Relaxed structures: amorphous Zr0.6Al0.4O1.54N0.17 on GaN

The learned potential PET-MAD made the insulator by melting and quenching. DFT then relaxed each cell, the stacks only partly.

A periodic stack with two interfaces, and hydrogen caps where the channel is cut (Al16Ga120H18N128O69Zr24), relaxed in r2SCAN:
375
Lattice="9.5674 5.5237 0 -9.5674 5.5237 0 0 0 44.0103" pbc="T T T"
Ga 1.579 2.809 0.034
Ga 4.768 2.756 0.002
Ga 3.177 5.521 0.026
Ga -1.562 8.326 0.028
Ga 1.624 8.3 0.002
Ga -6.372 5.549 0.125
Ga -3.194 5.467 0.051
Ga -0.002 5.545 0.06
N -3.168 1.833 0.585
N -4.787 4.569 0.642
N 4.796 4.608 0.601
N -3.181 7.353 0.587
N 3.229 7.357 0.642
N 0 1.88 0.663
N 3.177 1.886 0.673
N -7.987 4.635 0.669
N -1.584 4.594 0.665
N 1.593 4.638 0.688
N 7.984 4.618 0.668
N 0.013 7.39 0.656
Ga -3.187 1.841 2.56
Ga -0.003 1.846 2.597
Ga 3.184 1.853 2.614
Ga -4.784 4.589 2.601
Ga -1.589 4.596 2.605
Ga 1.595 4.609 2.617
Ga 4.786 4.607 2.578
Ga 7.976 4.609 2.603
Ga -3.188 7.364 2.579
Ga 0.005 7.371 2.6
Ga 3.198 7.366 2.585
Ga 1.584 10.129 2.601
N 0 0 3.237
N -4.784 2.762 3.237
N -1.595 2.762 3.237
N 1.595 2.762 3.237
N 4.784 2.762 3.237
N -6.378 5.524 3.237
N -3.189 5.524 3.237
N 0 5.524 3.237
N 3.189 5.524 3.237
N 6.378 5.524 3.237
N -1.595 8.286 3.237
N 1.595 8.286 3.237
Ga 0 0 5.194
Ga -4.784 2.762 5.194
Ga -1.595 2.762 5.194
Ga 1.595 2.762 5.194
Ga 4.784 2.762 5.194
Ga -6.378 5.524 5.194
Ga -3.189 5.524 5.194
Ga 0 5.524 5.194
Ga 3.189 5.524 5.194
Ga 6.378 5.524 5.194
Ga -1.595 8.286 5.194
Ga 1.595 8.286 5.194
N -3.189 1.841 5.835
N 0 1.841 5.835
N 3.189 1.841 5.835
N -7.973 4.603 5.835
N -4.784 4.603 5.835
N -1.595 4.603 5.835
N 1.595 4.603 5.835
N 4.784 4.603 5.835
N 7.973 4.603 5.835
N -3.189 7.365 5.835
N 0 7.365 5.835
N 3.189 7.365 5.835
Ga -3.189 1.841 7.792
Ga 0 1.841 7.792
Ga 3.189 1.841 7.792
Ga -7.973 4.603 7.792
Ga -4.784 4.603 7.792
Ga -1.595 4.603 7.792
Ga 1.595 4.603 7.792
Ga 4.784 4.603 7.792
Ga 7.973 4.603 7.792
Ga -3.189 7.365 7.792
Ga 0 7.365 7.792
Ga 3.189 7.365 7.792
N 0 0 8.432
N -4.784 2.762 8.432
N -1.595 2.762 8.432
N 1.595 2.762 8.432
N 4.784 2.762 8.432
N -6.378 5.524 8.432
N -3.189 5.524 8.432
N 0 5.524 8.432
N 3.189 5.524 8.432
N 6.378 5.524 8.432
N -1.595 8.286 8.432
N 1.595 8.286 8.432
Ga 0 0 10.389
Ga -4.784 2.762 10.389
Ga -1.595 2.762 10.389
Ga 1.595 2.762 10.389
Ga 4.784 2.762 10.389
Ga -6.378 5.524 10.389
Ga -3.189 5.524 10.389
Ga 0 5.524 10.389
Ga 3.189 5.524 10.389
Ga 6.378 5.524 10.389
Ga -1.595 8.286 10.389
Ga 1.595 8.286 10.389
N -3.189 1.841 11.029
N 0 1.841 11.029
N 3.189 1.841 11.029
N -7.973 4.603 11.029
N -4.784 4.603 11.029
N -1.595 4.603 11.029
N 1.595 4.603 11.029
N 4.784 4.603 11.029
N 7.973 4.603 11.029
N -3.189 7.365 11.029
N 0 7.365 11.029
N 3.189 7.365 11.029
H -3.189 1.841 12.049
H 0 1.841 12.049
H 3.189 1.841 12.049
H -7.973 4.603 12.049
H -1.595 4.603 12.049
H 4.784 4.603 12.049
H -3.189 7.365 12.049
H 0 7.365 12.049
H 3.189 7.365 12.049
H -3.189 1.841 16.009
H 0 1.841 16.009
H 3.189 1.841 16.009
H -7.973 4.603 16.009
H -1.595 4.603 16.009
H 4.784 4.603 16.009
H -3.189 7.365 16.009
H 0 7.365 16.009
H 3.189 7.365 16.009
N -3.189 1.841 17.029
N 0 1.841 17.029
N 3.189 1.841 17.029
N -7.973 4.603 17.029
N -4.784 4.603 17.029
N -1.595 4.603 17.029
N 1.595 4.603 17.029
N 4.784 4.603 17.029
N 7.973 4.603 17.029
N -3.189 7.365 17.029
N 0 7.365 17.029
N 3.189 7.365 17.029
Ga 0 0 17.669
Ga -4.784 2.762 17.669
Ga -1.595 2.762 17.669
Ga 1.595 2.762 17.669
Ga 4.784 2.762 17.669
Ga -6.378 5.524 17.669
Ga -3.189 5.524 17.669
Ga 0 5.524 17.669
Ga 3.189 5.524 17.669
Ga 6.378 5.524 17.669
Ga -1.595 8.286 17.669
Ga 1.595 8.286 17.669
N 0 0 19.626
N -4.784 2.762 19.626
N -1.595 2.762 19.626
N 1.595 2.762 19.626
N 4.784 2.762 19.626
N -6.378 5.524 19.626
N -3.189 5.524 19.626
N 0 5.524 19.626
N 3.189 5.524 19.626
N 6.378 5.524 19.626
N -1.595 8.286 19.626
N 1.595 8.286 19.626
Ga -3.189 1.841 20.266
Ga 0 1.841 20.266
Ga 3.189 1.841 20.266
Ga -7.973 4.603 20.266
Ga -4.784 4.603 20.266
Ga -1.595 4.603 20.266
Ga 1.595 4.603 20.266
Ga 4.784 4.603 20.266
Ga 7.973 4.603 20.266
Ga -3.189 7.365 20.266
Ga 0 7.365 20.266
Ga 3.189 7.365 20.266
N -3.189 1.841 22.223
N 0 1.841 22.223
N 3.189 1.841 22.223
N -7.973 4.603 22.223
N -4.784 4.603 22.223
N -1.595 4.603 22.223
N 1.595 4.603 22.223
N 4.784 4.603 22.223
N 7.973 4.603 22.223
N -3.189 7.365 22.223
N 0 7.365 22.223
N 3.189 7.365 22.223
Ga 0 0 22.863
Ga -4.784 2.762 22.863
Ga -1.595 2.762 22.863
Ga 1.595 2.762 22.863
Ga 4.784 2.762 22.863
Ga -6.378 5.524 22.863
Ga -3.189 5.524 22.863
Ga 0 5.524 22.863
Ga 3.189 5.524 22.863
Ga 6.378 5.524 22.863
Ga -1.595 8.286 22.863
Ga 1.595 8.286 22.863
N 0 0 24.82
N -4.784 2.762 24.82
N -1.595 2.762 24.82
N 1.595 2.762 24.82
N 4.784 2.762 24.82
N -6.378 5.524 24.82
N -3.189 5.524 24.82
N 0 5.524 24.82
N 3.189 5.524 24.82
N 6.378 5.524 24.82
N -1.595 8.286 24.82
N 1.595 8.286 24.82
Ga 1.587 4.601 25.431
Ga 4.8 4.607 25.415
Ga -3.18 7.357 25.427
Ga 3.193 7.387 25.447
Ga -0.015 1.825 25.491
Ga -3.188 1.855 25.499
Ga -7.97 4.607 25.503
Ga -4.797 4.603 25.518
Ga -1.604 4.594 25.484
Ga 7.972 4.602 25.476
Ga -6.383 7.349 25.464
Ga 0 7.371 25.458
N 4.809 4.612 27.326
N -3.183 7.329 27.346
N -3.179 1.881 27.437
N -1.622 4.591 27.431
N 1.585 4.591 27.377
N -6.4 7.333 27.424
N -0.005 7.378 27.397
N 3.19 7.401 27.384
N -1.618 10.092 27.411
N -0.014 1.773 27.458
N -4.829 4.609 27.512
N 1.605 10.113 27.463
Ga 3.212 5.547 27.836
Ga -4.757 8.28 27.915
Ga 1.562 2.739 27.958
Ga -0.008 5.535 28.006
Ga 6.381 5.535 28.049
Ga -1.631 8.254 28.022
Ga -3.217 5.535 28.054
Ga 1.588 8.266 28.055
Ga -1.562 2.751 28.17
Ga -6.423 5.524 28.202
Ga 4.781 8.263 28.172
Ga -0.044 10.952 28.175
O 3.331 5.583 29.674
O -0.141 5.554 29.808
O 6.518 5.804 29.829
N -4.69 8.338 29.758
O 1.633 2.819 29.878
O -1.716 8.048 29.888
O 1.544 8.01 29.942
O -3.318 5.654 29.966
N 0.07 10.499 29.999
N -1.364 2.847 30.085
N 4.691 8.242 30.09
O -6.55 5.514 30.199
Zr 3.332 3.766 30.571
Zr -3.032 1.807 31.027
Al 0.239 2.759 30.993
Zr -1.563 4.936 30.973
Zr -0.21 8.816 31.045
Al -8.152 5.618 31.059
Zr 2.994 7.169 31.066
Zr -3.435 7.787 31.207
Zr -4.85 4.523 31.298
O -3.138 3.779 31.961
O 2.744 5.251 32.039
O 0.881 1.495 32.075
O 4.444 3.248 32.205
O 0.131 4.13 32.162
O -2.121 9.216 32.205
O 3.463 8.804 32.342
O 5.239 5.98 32.394
O -1.578 6.344 32.435
O 1.051 9.961 32.353
O -4.137 6.235 32.482
O -1.725 1.395 32.627
O 1.252 7.311 32.559
Al 4.094 4.669 33.158
Zr 6.893 5.204 33.405
Zr 1.018 5.485 33.437
Al -0.184 1.437 33.595
Al -2.803 6.121 33.717
Zr 2.028 9.019 33.857
O 2.785 4.847 34.429
N 5.367 4.42 34.646
O 8.552 5.599 34.557
O 0.315 2.635 34.763
O -5.759 4.205 34.841
O -2.755 4.769 34.882
O -7.999 5.469 34.945
O 5.522 7.24 34.946
O -2.459 7.523 34.87
O -0.284 5.802 35.005
O -5.126 7.008 34.95
O 2.592 7.292 35.038
O 0.267 8.57 35.022
Al -3.997 8.268 35.354
Zr 4.173 5.902 35.622
Zr -4.073 3.452 35.787
Al -0.868 7.387 35.825
Zr -6.279 5.884 35.952
Al -1.339 4.712 36.126
Zr -0.071 10.362 36.156
Al 0.785 2.581 36.443
Al 2.265 7.86 36.644
O -2.284 3.317 36.905
O 2.506 2.294 36.958
O 0.16 4.109 37.111
O -0.231 1.237 37.16
O -1.581 6.21 37.186
O 3.954 7.643 37.225
O -4.191 8.234 37.163
O 1.708 9.501 37.156
O -5.095 4.814 37.295
N -1.033 8.891 37.316
O 3.912 5.034 37.448
O 1.113 6.881 37.535
O 6.428 6.275 37.588
Al -1.816 1.843 37.841
Al 3.762 3.301 37.785
Al 4.928 6.553 38.38
Zr -2.562 7.953 38.416
Zr 0.085 5.373 38.734
Zr 0.581 8.553 38.736
Al -5.415 3.948 38.795
O -4.281 2.664 39.296
O 3.967 3.043 39.525
O -0.818 7.231 39.513
O -1.528 2.136 39.599
O 2.585 8.909 39.589
O 6.889 4.086 39.838
O 0.789 3.849 39.94
O -1.718 4.863 39.917
O 4.433 5.893 39.941
O -4.903 5.013 40.088
O 1.571 6.218 40.097
O -3.413 7.149 40.136
O -0.08 9.845 40.057
O -7.628 6.554 40.208
Zr -5.535 6.784 40.725
Zr -3.018 3.475 40.775
Zr 5.147 4.292 40.835
Zr 0.127 2.072 40.86
Zr 3.15 7.347 41.002
Zr -1.787 6.476 41.235
Zr -7.952 4.745 41.305
Al -1.467 10.013 41.27
Al 1.396 4.835 41.377
O 4.935 8.113 42.046
N -0.102 0.145 42.103
O 4.616 2.741 42.148
O -1.558 2.769 42.096
O 6.545 5.139 42.141
O 3.003 5.44 42.148
O 1.331 3.151 42.236
O -3.077 5.236 42.205
O -0.037 5.621 42.209
O -1.504 8.373 42.15
N 1.938 8.422 42.186
O -6.396 5.739 42.311
Ga 4.799 8.265 43.915
Ga -0.014 0.057 44.001
Ga -1.572 2.772 43.968
Ga 6.413 5.511 43.976

A periodic stack with two interfaces, and hydrogen caps where the channel is cut (Al16Ga120H18N128O69Zr24), relaxed in r2SCAN:
375
Lattice="9.5674 5.5237 0 -9.5674 5.5237 0 0 0 44.3657" pbc="T T T"
Ga 1.578 2.752 0.008
Ga -6.358 5.451 0.016
Ga -3.21 5.476 0.038
Ga -0.016 5.567 0.048
Ga 1.529 8.259 0.017
Ga -1.641 8.327 0.084
Ga 4.801 8.256 0.064
N -3.157 1.836 0.632
N 1.604 4.615 0.595
N 4.799 4.601 0.578
N 7.973 4.643 0.645
N -6.379 7.326 0.594
N 3.155 7.332 0.579
N -3.228 7.352 0.612
N 0.002 1.864 0.659
N -4.785 4.567 0.697
N -1.599 4.651 0.693
N -0.047 7.398 0.702
N 1.6 10.104 0.657
Ga -3.174 1.837 2.575
Ga -0.003 1.845 2.587
Ga -4.784 4.6 2.621
Ga -1.596 4.605 2.607
Ga 1.599 4.606 2.575
Ga 4.792 4.606 2.557
Ga 7.972 4.618 2.587
Ga -6.378 7.358 2.573
Ga -3.197 7.361 2.586
Ga -0.006 7.371 2.622
Ga 3.181 7.357 2.572
Ga 1.592 10.126 2.594
N 0 0 3.237
N -4.784 2.762 3.237
N -1.595 2.762 3.237
N 1.595 2.762 3.237
N 4.784 2.762 3.237
N -6.378 5.524 3.237
N -3.189 5.524 3.237
N 0 5.524 3.237
N 3.189 5.524 3.237
N 6.378 5.524 3.237
N -1.595 8.286 3.237
N 1.595 8.286 3.237
Ga 0 0 5.194
Ga -4.784 2.762 5.194
Ga -1.595 2.762 5.194
Ga 1.595 2.762 5.194
Ga 4.784 2.762 5.194
Ga -6.378 5.524 5.194
Ga -3.189 5.524 5.194
Ga 0 5.524 5.194
Ga 3.189 5.524 5.194
Ga 6.378 5.524 5.194
Ga -1.595 8.286 5.194
Ga 1.595 8.286 5.194
N -3.189 1.841 5.835
N 0 1.841 5.835
N 3.189 1.841 5.835
N -7.973 4.603 5.835
N -4.784 4.603 5.835
N -1.595 4.603 5.835
N 1.595 4.603 5.835
N 4.784 4.603 5.835
N 7.973 4.603 5.835
N -3.189 7.365 5.835
N 0 7.365 5.835
N 3.189 7.365 5.835
Ga -3.189 1.841 7.792
Ga 0 1.841 7.792
Ga 3.189 1.841 7.792
Ga -7.973 4.603 7.792
Ga -4.784 4.603 7.792
Ga -1.595 4.603 7.792
Ga 1.595 4.603 7.792
Ga 4.784 4.603 7.792
Ga 7.973 4.603 7.792
Ga -3.189 7.365 7.792
Ga 0 7.365 7.792
Ga 3.189 7.365 7.792
N 0 0 8.432
N -4.784 2.762 8.432
N -1.595 2.762 8.432
N 1.595 2.762 8.432
N 4.784 2.762 8.432
N -6.378 5.524 8.432
N -3.189 5.524 8.432
N 0 5.524 8.432
N 3.189 5.524 8.432
N 6.378 5.524 8.432
N -1.595 8.286 8.432
N 1.595 8.286 8.432
Ga 0 0 10.389
Ga -4.784 2.762 10.389
Ga -1.595 2.762 10.389
Ga 1.595 2.762 10.389
Ga 4.784 2.762 10.389
Ga -6.378 5.524 10.389
Ga -3.189 5.524 10.389
Ga 0 5.524 10.389
Ga 3.189 5.524 10.389
Ga 6.378 5.524 10.389
Ga -1.595 8.286 10.389
Ga 1.595 8.286 10.389
N -3.189 1.841 11.029
N 0 1.841 11.029
N 3.189 1.841 11.029
N -7.973 4.603 11.029
N -4.784 4.603 11.029
N -1.595 4.603 11.029
N 1.595 4.603 11.029
N 4.784 4.603 11.029
N 7.973 4.603 11.029
N -3.189 7.365 11.029
N 0 7.365 11.029
N 3.189 7.365 11.029
H -3.189 1.841 12.049
H 0 1.841 12.049
H 3.189 1.841 12.049
H -7.973 4.603 12.049
H -1.595 4.603 12.049
H 4.784 4.603 12.049
H -3.189 7.365 12.049
H 0 7.365 12.049
H 3.189 7.365 12.049
H -3.189 1.841 16.009
H 0 1.841 16.009
H 3.189 1.841 16.009
H -7.973 4.603 16.009
H -1.595 4.603 16.009
H 4.784 4.603 16.009
H -3.189 7.365 16.009
H 0 7.365 16.009
H 3.189 7.365 16.009
N -3.189 1.841 17.029
N 0 1.841 17.029
N 3.189 1.841 17.029
N -7.973 4.603 17.029
N -4.784 4.603 17.029
N -1.595 4.603 17.029
N 1.595 4.603 17.029
N 4.784 4.603 17.029
N 7.973 4.603 17.029
N -3.189 7.365 17.029
N 0 7.365 17.029
N 3.189 7.365 17.029
Ga 0 0 17.669
Ga -4.784 2.762 17.669
Ga -1.595 2.762 17.669
Ga 1.595 2.762 17.669
Ga 4.784 2.762 17.669
Ga -6.378 5.524 17.669
Ga -3.189 5.524 17.669
Ga 0 5.524 17.669
Ga 3.189 5.524 17.669
Ga 6.378 5.524 17.669
Ga -1.595 8.286 17.669
Ga 1.595 8.286 17.669
N 0 0 19.626
N -4.784 2.762 19.626
N -1.595 2.762 19.626
N 1.595 2.762 19.626
N 4.784 2.762 19.626
N -6.378 5.524 19.626
N -3.189 5.524 19.626
N 0 5.524 19.626
N 3.189 5.524 19.626
N 6.378 5.524 19.626
N -1.595 8.286 19.626
N 1.595 8.286 19.626
Ga -3.189 1.841 20.266
Ga 0 1.841 20.266
Ga 3.189 1.841 20.266
Ga -7.973 4.603 20.266
Ga -4.784 4.603 20.266
Ga -1.595 4.603 20.266
Ga 1.595 4.603 20.266
Ga 4.784 4.603 20.266
Ga 7.973 4.603 20.266
Ga -3.189 7.365 20.266
Ga 0 7.365 20.266
Ga 3.189 7.365 20.266
N -3.189 1.841 22.223
N 0 1.841 22.223
N 3.189 1.841 22.223
N -7.973 4.603 22.223
N -4.784 4.603 22.223
N -1.595 4.603 22.223
N 1.595 4.603 22.223
N 4.784 4.603 22.223
N 7.973 4.603 22.223
N -3.189 7.365 22.223
N 0 7.365 22.223
N 3.189 7.365 22.223
Ga 0 0 22.863
Ga -4.784 2.762 22.863
Ga -1.595 2.762 22.863
Ga 1.595 2.762 22.863
Ga 4.784 2.762 22.863
Ga -6.378 5.524 22.863
Ga -3.189 5.524 22.863
Ga 0 5.524 22.863
Ga 3.189 5.524 22.863
Ga 6.378 5.524 22.863
Ga -1.595 8.286 22.863
Ga 1.595 8.286 22.863
N 0 0 24.82
N -4.784 2.762 24.82
N -1.595 2.762 24.82
N 1.595 2.762 24.82
N 4.784 2.762 24.82
N -6.378 5.524 24.82
N -3.189 5.524 24.82
N 0 5.524 24.82
N 3.189 5.524 24.82
N 6.378 5.524 24.82
N -1.595 8.286 24.82
N 1.595 8.286 24.82
Ga -4.77 4.597 25.449
Ga 3.191 7.373 25.448
Ga -3.181 1.843 25.471
Ga 3.182 1.846 25.479
Ga -0.001 1.85 25.517
Ga -1.596 4.603 25.47
Ga 1.594 4.594 25.486
Ga 4.79 4.601 25.471
Ga 7.972 4.606 25.465
Ga -3.193 7.366 25.45
Ga -0.001 7.375 25.46
Ga 1.585 10.117 25.456
N -3.156 1.845 27.419
N -4.738 4.579 27.39
N -1.586 4.624 27.415
N 4.791 4.595 27.438
N 7.97 4.623 27.399
N -3.215 7.375 27.374
N -0.012 7.403 27.405
N 3.207 7.386 27.375
N 1.579 10.096 27.4
N -0.003 1.871 27.515
N 1.6 4.593 27.463
N -6.404 7.346 27.452
Ga -6.363 5.458 27.932
Ga -3.184 5.549 28.041
Ga 6.391 5.539 28.05
Ga -0.002 5.569 28.01
Ga 3.202 5.562 27.998
Ga -1.628 8.298 28.03
Ga 4.814 8.264 28.046
Ga -1.615 2.811 28.136
Ga -4.796 8.263 28.057
Ga 1.6 8.258 28.07
Ga 0.01 11.039 28.067
Ga 1.601 2.761 28.199
O -6.324 5.109 29.744
O 3.283 5.625 29.84
O 0.003 5.727 29.849
O -1.97 8.439 29.828
O 6.37 5.61 29.943
O -3.059 5.812 29.861
O 1.801 7.946 29.896
O 4.889 8.141 29.89
O -4.837 8.169 29.941
O -0.078 10.861 29.886
O -1.861 3.125 29.977
O 1.753 2.611 30.084
Al -3.323 7.414 30.777
Zr -1.519 10.167 30.974
Zr 4.679 4.666 31.104
Zr -1.505 4.992 31.114
Zr -6.551 6.558 31.122
Zr 3.28 8.888 31.064
Zr 1.691 6.171 31.158
Zr -3.194 2.164 31.365
Al 1.479 3.391 31.696
O -3.284 9.015 31.862
O 2.871 4.453 31.961
O 0.373 4.696 32.02
O -2.124 6.724 32.002
O -4.796 6.573 32.069
O -4.591 3.434 32.31
N -6.979 4.891 32.297
O 5.127 6.179 32.281
O 7.591 6.196 32.31
O -1.995 3.545 32.537
O 1.79 1.948 32.575
N 2.199 7.625 32.557
O -0.76 9.195 32.678
Al -2.21 8.114 33.217
Zr 1.147 9.286 33.434
Zr -5.049 5.072 33.578
Zr 6.51 5.702 34.11
Al 1.926 1.619 34.306
Al -2.04 3.598 34.315
O -3.503 8.981 34.35
O -1.441 7.172 34.458
O -3.298 4.839 34.584
O -8.366 5.479 34.619
O -6.162 3.714 34.721
O -6.025 6.426 34.848
O -2.318 1.968 34.894
O 0.4 2.371 34.936
O 2.719 3.22 34.891
O 1.703 5.874 34.929
O 4.761 6.031 34.929
Zr 3.135 7.132 34.884
O 1.124 8.501 35.415
O 7.931 5.12 35.528
O -0.975 4.401 35.559
Zr 4.548 2.866 35.66
Zr 1.169 4.175 35.843
Zr -2.118 6.143 35.919
Zr -7.343 4.636 36.25
Zr -0.677 1.393 36.333
O -3.942 6.841 36.347
Al -2.102 9.509 36.809
Al 0.411 7.764 36.894
O -1.321 7.955 36.946
O 5.711 3.985 36.98
O 3.087 7.463 37.043
O -8.7 5.866 37.212
O 3.033 4.58 37.4
O 0.674 6.082 37.447
N 0.646 3.083 37.545
O -5.849 4.708 37.711
O 3.587 2.09 37.793
O -1.941 2.111 37.948
O -2.548 5.325 37.918
O 1.183 8.989 37.95
Al 2.396 6.077 37.981
O 8.059 5.024 38.104
Zr -1.003 3.971 38.385
Zr -4.407 6.236 38.358
Al 2.036 2.542 38.674
Zr 4.675 3.989 38.763
Al 7.147 6.263 39.003
Zr 3.164 8.662 38.958
Zr 0.366 10.572 39.186
N -3.787 7.945 39.443
N 5.522 5.726 39.604
O 2.828 6.711 39.591
O 1.236 1.318 39.72
O 2.977 3.511 39.996
N -0.361 3.875 40.204
O 2.038 9.791 40.234
O -4.899 3.038 40.273
O -4.572 5.6 40.349
O 8.289 6.178 40.364
O -0.539 9.183 40.578
O -1.574 6.474 40.833
Zr 4.642 6.603 41.185
Zr -3.474 7.153 41.244
Zr -0.013 2.132 41.416
Al -1.071 4.852 41.605
Al -4.789 4.319 41.682
Al 8.101 4.833 41.714
Al -0.415 7.649 41.709
Al 3.153 3.564 41.75
Al 1.581 9.987 41.945
O 4.615 2.708 42.41
O 3.428 5.271 42.35
O 6.52 5.554 42.389
O 1.743 2.81 42.494
N -1.298 3.226 42.526
N -9.421 5.572 42.466
O 1.139 8.353 42.529
O -6.354 4.909 42.559
O -3.499 5.351 42.562
O -0.079 5.974 42.615
O 4.863 8.206 42.597
O -1.811 8.502 42.576
Ga -1.587 2.828 44.303
Ga 3.201 5.5 44.284
Ga 6.405 5.546 44.266
Ga -4.801 8.274 44.318
Ga 0.027 0.034 44.356
